Relaxed structures: Pm-3m LaB6(111) on Fm-3m AcH2(110)

4 cells of LaB6(111) on 5 of AcH2(110), with [10-1] along [001]; the film is strained by +2.7% and +0.6% in the plane and −1.0% along its normal. The learned potential PET-MAD placed the film on the substrate, for up to three pairs of terminations. DFT then relaxed up to 6 Å on each side of the interface, with the rest of the substrate held and the rest of the film rigid, and the same atoms of each slab alone.

The interface (30 Ac, 120 B, 60 H and 20 La atoms), relaxed in r2SCAN+rVV10:
230
Lattice="0 5.9013 0 -20.8642 0 0 0 0 35.84" pbc="T T F"
H -16.691 1.608 6.522
H -12.518 1.608 6.522
H -8.345 1.608 6.522
H -4.172 1.608 6.522
H 0 1.608 6.522
Ac -18.776 2.959 6.544
Ac -14.604 2.959 6.544
Ac -10.431 2.959 6.544
Ac -6.258 2.959 6.544
Ac -2.085 2.959 6.544
H -16.694 4.307 6.529
H -12.521 4.307 6.529
H -8.348 4.307 6.529
H -4.175 4.307 6.529
H -0.002 4.307 6.529
Ac -16.691 0.006 8.495
Ac -12.518 0.006 8.495
Ac -8.346 0.006 8.495
Ac -4.173 0.006 8.495
Ac 0 0.006 8.495
H -18.785 1.49 8.479
H -14.612 1.49 8.479
H -10.44 1.49 8.479
H -6.267 1.49 8.479
H -2.094 1.49 8.479
H -18.78 4.423 8.479
H -14.607 4.423 8.479
H -10.434 4.423 8.479
H -6.261 4.423 8.479
H -2.088 4.423 8.479
H -16.691 1.493 10.55
H -12.518 1.493 10.55
H -8.346 1.493 10.55
H -4.173 1.493 10.55
H 0 1.493 10.55
Ac -18.778 2.955 10.588
Ac -14.605 2.955 10.588
Ac -10.432 2.955 10.588
Ac -6.259 2.955 10.588
Ac -2.086 2.955 10.588
H -16.697 4.416 10.551
H -12.525 4.416 10.551
H -8.352 4.416 10.551
H -4.179 4.416 10.551
H -0.006 4.416 10.551
Ac -16.692 0.011 12.548
Ac -12.512 0.01 12.59
Ac -8.348 0.012 12.626
Ac -0.015 0.014 12.603
H -18.799 1.434 12.607
H -14.606 1.433 12.569
H -18.811 4.488 12.595
H -14.597 4.48 12.572
H -10.425 4.454 12.632
Ac -4.198 5.9 12.63
H -10.421 1.502 12.668
H -6.253 1.475 12.684
H -2.118 1.5 12.748
H -6.258 4.402 12.715
H -2.099 4.41 12.756
H -16.747 1.471 14.629
H -12.563 1.575 14.642
Ac -18.802 2.978 14.616
Ac -14.666 2.95 14.588
H -16.719 4.387 14.6
H -8.34 1.559 14.715
Ac -10.47 2.988 14.722
H -12.561 4.397 14.665
H -20.8 1.532 14.758
Ac -6.232 2.929 14.794
H -8.361 4.405 14.768
H -4.104 4.368 14.777
H -0.037 4.526 14.797
H -4.197 1.425 14.878
Ac -2.038 2.942 14.861
H -1.999 0.571 15.661
H -18.857 4.832 16.092
H -14.847 1.378 16.438
H -6.271 4.702 16.447
H -10.537 1.327 16.481
H -18.582 1.446 16.491
H -14.639 4.471 16.483
Ac -12.731 0.138 16.623
Ac -16.731 5.715 16.623
Ac -8.45 0.02 16.76
Ac -20.637 0.263 16.894
H -10.657 4.546 16.939
Ac -4.109 5.688 16.941
H -6.198 1.347 17.005
H -1.715 4.452 17.073
B -1.587 1.554 19.135
B -3.029 2.361 19.089
B -18.669 3.684 19.108
B -18.652 5.328 19.114
B -2.979 0.716 19.25
B -11.998 1.559 19.221
B -13.393 2.41 19.174
B -8.183 3.632 19.168
B -17.234 4.475 19.216
B -6.78 4.487 19.168
B -13.466 0.787 19.258
B -8.223 5.254 19.326
La -6.065 1.649 19.631
La -0.953 4.338 19.642
La -11.14 4.384 19.633
La -16.391 1.691 19.687
B -19.422 0.664 19.898
B -10.511 1.521 19.947
B -0.099 1.525 19.9
B -19.43 2.427 19.892
B -8.967 2.391 19.935
B -3.78 3.604 19.913
B -14.189 3.656 19.926
B -15.741 4.518 19.943
B -5.301 4.517 19.917
B -8.983 0.641 19.982
B -14.204 5.4 19.951
B -3.762 5.375 19.971
B -20.452 0.652 21.37
B -10.019 0.656 21.415
B -8.467 1.545 21.423
B -18.904 1.551 21.36
B -20.458 2.424 21.359
B -10.002 2.421 21.409
B -15.215 3.626 21.405
B -4.809 3.604 21.384
B -13.678 4.506 21.403
B -3.265 4.464 21.411
B -15.233 5.393 21.402
B -4.806 5.373 21.401
La -12.981 1.54 21.948
La -2.563 1.526 21.925
La -18.217 4.53 21.914
La -7.753 4.487 21.956
B -17.508 1.557 22.332
B -0.305 3.598 22.341
B -12.281 4.494 22.347
B -1.858 4.48 22.346
B -0.304 5.379 22.339
B -15.953 0.665 22.354
B -5.518 0.654 22.353
B -7.067 1.542 22.356
B -15.945 2.446 22.357
B -5.522 2.43 22.352
B -10.728 3.605 22.356
B -10.731 5.378 22.362
B -16.993 0.665 23.779
B -6.546 0.659 23.79
B -15.441 1.549 23.794
B -5.002 1.542 23.794
B -16.996 2.437 23.784
B -6.552 2.432 23.791
B -11.769 3.608 23.788
B -1.333 3.604 23.783
B -20.649 4.488 23.783
B -10.221 4.489 23.799
B -11.771 5.379 23.79
B -1.338 5.378 23.782
La -19.959 1.544 24.27
La -9.527 1.544 24.27
La -14.743 4.494 24.27
La -4.311 4.494 24.27
B -12.506 0.672 24.727
B -2.074 0.672 24.727
B -14.027 1.522 24.73
B -3.595 1.522 24.73
B -12.478 2.423 24.737
B -2.046 2.423 24.737
B -17.722 3.622 24.727
B -7.29 3.622 24.727
B -19.243 4.472 24.73
B -8.811 4.472 24.73
B -17.695 5.374 24.737
B -7.262 5.374 24.737
B -13.524 0.658 26.182
B -3.091 0.658 26.182
B -11.977 1.542 26.182
B -1.545 1.542 26.182
B -13.521 2.426 26.175
B -3.089 2.426 26.175
B -18.74 3.609 26.182
B -8.307 3.609 26.182
B -17.193 4.493 26.182
B -6.761 4.493 26.182
B -18.738 5.377 26.175
B -8.305 5.377 26.175
La -16.478 1.533 26.569
La -6.046 1.533 26.569
La -11.261 4.483 26.569
La -0.83 4.483 26.569
B -19.465 0.668 27.137
B -9.033 0.668 27.137
B -10.556 1.538 27.132
B -0.124 1.538 27.132
B -19.465 2.413 27.14
B -9.033 2.413 27.14
B -14.249 3.619 27.137
B -3.817 3.619 27.137
B -15.772 4.489 27.132
B -5.34 4.489 27.132
B -14.249 5.363 27.14
B -3.817 5.363 27.14
B -20.485 0.669 28.613
B -10.053 0.669 28.613
B -18.97 1.54 28.623
B -8.538 1.54 28.623
B -20.485 2.405 28.617
B -10.053 2.405 28.617
B -15.269 3.62 28.613
B -4.837 3.62 28.613
B -13.754 4.491 28.623
B -3.322 4.491 28.623
B -15.269 5.355 28.617
B -4.837 5.355 28.617
La -13.021 1.534 28.911
La -2.589 1.534 28.911
La -18.238 4.484 28.911
La -7.806 4.484 28.911
B -16.054 0.728 29.307
B -5.622 0.728 29.307
B -17.459 1.539 29.309
B -7.027 1.539 29.309
B -16.049 2.347 29.309
B -5.617 2.347 29.309
B -10.838 3.679 29.307
B -0.406 3.679 29.307
B -12.243 4.49 29.309
B -1.811 4.49 29.309
B -10.833 5.298 29.309
B -0.401 5.298 29.309

The strained slab of Pm-3m LaB6(111) alone (120 B and 20 La atoms), relaxed in r2SCAN+rVV10:
140
Lattice="0 5.9013 0 -20.8642 0 0 0 0 24" pbc="T T F"
B -13.43 0.748 6.952
B -2.998 0.748 6.952
B -12.022 1.56 6.955
B -1.589 1.56 6.955
B -13.43 2.374 6.953
B -2.998 2.374 6.952
B -18.646 3.699 6.952
B -8.214 3.698 6.952
B -17.238 4.511 6.955
B -6.806 4.511 6.955
B -18.646 5.325 6.953
B -8.214 5.324 6.952
La -16.47 1.562 7.372
La -6.038 1.562 7.372
La -11.254 4.512 7.372
La -0.822 4.512 7.372
B -19.425 0.685 7.679
B -8.993 0.685 7.679
B -10.521 1.561 7.672
B -0.089 1.561 7.672
B -19.425 2.436 7.678
B -8.993 2.436 7.678
B -14.209 3.636 7.679
B -3.777 3.636 7.679
B -15.737 4.512 7.672
B -5.305 4.512 7.672
B -14.209 5.387 7.678
B -3.777 5.387 7.678
B -20.457 0.678 9.134
B -10.025 0.678 9.134
B -18.916 1.561 9.144
B -8.484 1.561 9.144
B -20.457 2.445 9.133
B -10.025 2.445 9.133
B -15.241 3.629 9.134
B -4.809 3.629 9.135
B -13.7 4.512 9.144
B -3.268 4.512 9.144
B -15.241 5.395 9.133
B -4.809 5.395 9.133
La -13.001 1.56 9.723
La -2.569 1.56 9.723
La -18.217 4.511 9.723
La -7.785 4.511 9.723
B -15.962 0.675 10.092
B -5.529 0.675 10.092
B -17.512 1.561 10.091
B -7.079 1.561 10.091
B -15.961 2.448 10.095
B -5.529 2.448 10.095
B -10.745 3.626 10.092
B -0.313 3.626 10.092
B -12.295 4.512 10.091
B -1.863 4.512 10.091
B -10.745 5.399 10.095
B -0.313 5.399 10.095
B -16.993 0.677 11.531
B -6.561 0.677 11.531
B -15.448 1.559 11.54
B -5.016 1.559 11.54
B -16.996 2.447 11.534
B -6.564 2.447 11.534
B -11.777 3.627 11.531
B -1.345 3.627 11.531
B -20.664 4.509 11.54
B -10.232 4.509 11.54
B -11.78 5.398 11.534
B -1.348 5.398 11.534
La -19.968 1.56 12.016
La -9.536 1.56 12.016
La -14.752 4.511 12.016
La -4.32 4.511 12.016
B -12.515 0.688 12.473
B -2.083 0.688 12.473
B -14.036 1.538 12.477
B -3.604 1.538 12.477
B -12.487 2.44 12.483
B -2.055 2.44 12.483
B -17.731 3.639 12.473
B -7.299 3.639 12.473
B -19.252 4.489 12.477
B -8.82 4.489 12.477
B -17.703 5.39 12.483
B -7.271 5.39 12.483
B -13.532 0.675 13.928
B -3.1 0.675 13.928
B -11.986 1.559 13.928
B -1.554 1.559 13.928
B -13.53 2.443 13.922
B -3.098 2.443 13.922
B -18.748 3.626 13.928
B -8.316 3.626 13.928
B -17.202 4.51 13.928
B -6.77 4.51 13.928
B -18.746 5.393 13.922
B -8.314 5.393 13.922
La -16.486 1.549 14.316
La -6.054 1.549 14.316
La -11.27 4.5 14.316
La -0.838 4.5 14.316
B -19.474 0.685 14.884
B -9.042 0.685 14.884
B -10.565 1.555 14.879
B -0.133 1.555 14.879
B -19.474 2.429 14.887
B -9.042 2.429 14.887
B -14.258 3.636 14.884
B -3.825 3.636 14.884
B -15.781 4.505 14.879
B -5.349 4.505 14.879
B -14.258 5.38 14.887
B -3.826 5.38 14.887
B -20.494 0.686 16.359
B -10.062 0.686 16.359
B -18.979 1.557 16.369
B -8.547 1.557 16.369
B -20.494 2.421 16.363
B -10.062 2.421 16.363
B -15.278 3.636 16.359
B -4.846 3.636 16.359
B -13.763 4.507 16.369
B -3.331 4.507 16.369
B -15.278 5.372 16.363
B -4.846 5.372 16.363
La -13.03 1.55 16.658
La -2.598 1.55 16.658
La -18.247 4.501 16.658
La -7.814 4.501 16.658
B -16.063 0.745 17.054
B -5.631 0.745 17.054
B -17.468 1.556 17.055
B -7.036 1.556 17.055
B -16.058 2.363 17.056
B -5.626 2.363 17.056
B -10.847 3.696 17.054
B -0.415 3.696 17.054
B -12.252 4.506 17.055
B -1.82 4.506 17.055
B -10.842 5.314 17.056
B -0.41 5.314 17.056
